Relaxed point defects in Ba4Mo3S7 (Fm-3m)

Each is one defect in a periodic cell, named by the atoms that it adds and removes. Nearby atoms may have rearranged, and its site needn't be the most stable one. Unless it was free, the lattice is the bulk crystal's, which may come from another functional.

One S vacancy (Ba24Mo18S41), relaxed in r2SCAN:
83
Lattice="7.1684 0 7.1684 -7.1684 -7.1684 0 14.3369 -14.3369 -14.3369" pbc="T T T"
S 12.465 -16.205 -12.55
Mo 14.32 -14.361 -12.551
Ba 9.284 -16.321 -12.217
S 14.454 -14.26 -10.015
Ba 12.304 -12.285 -9.256
Ba 9.284 -19.385 -9.153
Ba 2.081 -16.399 -9.231
Ba 12.415 -16.416 -9.248
Ba 16.428 -16.407 -9.239
S 12.465 -19.718 -9.037
S 5.385 -16.152 -8.984
S 9.012 -16.14 -8.971
Mo 7.19 -14.337 -9.038
S 9.001 -12.53 -8.973
Mo 14.32 -19.72 -7.193
Mo 7.19 -16.207 -7.169
S 11.615 -14.363 -7.194
Mo 19.578 -14.373 -7.205
S 2.779 -14.338 -7.169
Mo 5.319 -14.341 -7.172
Mo 9.061 -14.339 -7.17
S 17.044 -14.324 -7.156
Mo 7.187 -12.471 -7.17
S 14.34 -11.573 -7.154
S 7.175 -9.932 -7.172
S 14.454 -17.183 -7.092
S 9.001 -16.142 -5.361
S 19.665 -12.567 -5.399
S 5.374 -12.535 -5.367
S 8.994 -12.532 -5.363
S 1.787 -8.988 -5.374
S 12.546 -8.978 -5.365
Mo 7.187 -14.339 -5.302
Ba 12.304 -16.425 -5.117
Ba 2.056 -12.276 -5.108
Ba 12.26 -12.28 -5.112
Ba 16.403 -12.247 -5.078
Ba 5.092 -9.239 -5.11
Ba 9.235 -9.233 -5.103
S 14.34 -14.322 -4.404
S 7.159 -7.175 -4.426
S 7.175 -14.34 -2.764
S -0.066 -7.196 -2.776
Ba 5.092 -12.278 -2.071
Ba 9.235 -12.271 -2.065
Ba 2.005 -9.259 -2.091
Ba 12.275 -9.237 -2.069
Ba 2.027 -5.14 -2.107
Ba -2.173 -9.211 -2.043
Mo 7.147 -7.185 -1.887
S 1.787 -12.542 -1.819
S 12.546 -12.533 -1.81
S 5.342 -8.996 -1.828
S 8.963 -8.99 -1.822
S 5.333 -5.378 -1.828
S 7.159 -11.594 -0.007
S -0.066 -9.944 -0.027
Mo 7.147 -9.055 -0.016
Mo -5.392 -7.204 -0.036
S 2.738 -7.202 -0.034
Mo 5.274 -7.191 -0.023
Mo 9.012 -7.182 -0.013
S 11.556 -7.176 -0.008
Mo 7.136 -5.317 -0.019
S -0.024 -4.461 -0.03
Mo -0.061 -1.925 -0.049
S -2.87 -7.104 0.064
S 5.333 -8.997 1.79
S 5.33 -5.382 1.787
S 8.944 -5.381 1.788
S 1.747 -1.865 1.753
Mo 7.136 -7.187 1.851
Ba 2.027 -9.275 2.028
Ba 2.056 -5.135 2.033
Ba 5.056 -2.075 2.05
Ba -2.02 -5.088 2.08
Ba 12.255 -5.106 2.062
S -0.024 -7.198 2.707
Ba 5.056 -5.119 5.093
Mo -0.061 -7.217 5.244
S 1.747 -5.416 5.303
S 8.907 -1.89 5.279
S 5.301 -1.84 5.328
